Relaxed surfaces of ScCoNiSn (F-43m)

Miller indices refer to the conventional cell with roughly a = 6.2 Å. A slab's termination, or an adsorbate's site, needn't be the most stable one. Unless it was free, the lattice is the bulk crystal's, which may come from another functional.

A (110) slab (5 Co, 5 Ni, 5 Sc and 5 Sn atoms, net moment 7.5 μB), relaxed in r2SCAN:
20
Lattice="4.4133 0 0 0 6.2413 0 0 0 23.7265" pbc="T T F"
Sn 0 3.135 7.372
Sc 0 6.231 7.404
Co 2.207 1.686 7.56
Ni 2.207 4.574 7.661
Sn 2.207 0.01 9.623
Ni 0 1.53 9.642
Co 0 4.697 9.621
Sc 2.207 3.117 9.704
Co 2.207 1.515 11.863
Sn 0 3.114 11.863
Ni 2.207 4.713 11.863
Sc 0 6.23 11.863
Sc 2.207 3.117 14.022
Sn 2.207 0.01 14.104
Ni 0 1.53 14.084
Co 0 4.697 14.106
Ni 2.207 4.574 16.066
Co 2.207 1.686 16.167
Sc 0 6.231 16.322
Sn 0 3.135 16.354

A (331) slab (8 Co, 8 Ni, 8 Sc and 8 Sn atoms, net moment 12.1 μB), relaxed in r2SCAN with the first 12 atoms held:
32
Lattice="4.4133 0 0 2.2066 9.6185 0 0 0 25.9969" pbc="T T F"
Co 2.207 8.606 11.03
Sc 4.413 7.087 11.388
Ni 2.207 5.569 11.746
Sn 4.413 4.05 12.104
Co 2.207 2.531 12.461
Sc 4.413 1.012 12.819
Ni 4.413 9.112 13.177
Sn 2.207 7.594 13.535
Co 4.413 6.075 13.893
Sc 2.207 4.556 14.251
Ni 4.413 3.037 14.609
Sn 2.207 1.519 14.967
Sn 4.413 3.008 7.793
Ni 2.206 4.308 7.804
Co 2.206 1.637 8.288
Sc 2.207 9.596 8.487
Sn 2.207 6.607 9.115
Ni 4.413 8.1 9.094
Co 4.413 5.128 9.445
Sc 2.207 3.577 10.021
Ni 4.413 1.972 10.338
Sn 2.207 0.512 10.67
Co 4.413 0.019 15.364
Sc 4.413 8.082 15.648
Ni 2.206 6.568 16.031
Sn 4.413 5.029 16.463
Co 2.207 3.556 16.679
Sc 4.413 2.057 17.197
Ni 2.207 0.369 17.289
Sn 2.207 8.643 17.895
Co 4.414 7.189 18.066
Sc 2.207 5.558 18.421

A (111) slab (3 Co, 3 Ni, 3 Sc and 3 Sn atoms, net moment 4.8 μB), relaxed in r2SCAN with the first 4 atoms held:
12
Lattice="4.4133 0 0 -2.2066 3.822 0 0 0 24.8094" pbc="T T F"
Ni 0 2.548 11.053
Sn 2.207 1.274 11.954
Co 0 0 12.855
Sc 0 2.548 13.756
Ni 0 0 7.843
Sn 0 2.548 8.268
Co 2.207 1.274 9.117
Sc 0 0 10.166
Ni 2.207 1.274 14.679
Sn 0 0 15.594
Co 0 2.548 16.434
Sc 2.207 1.274 17.322
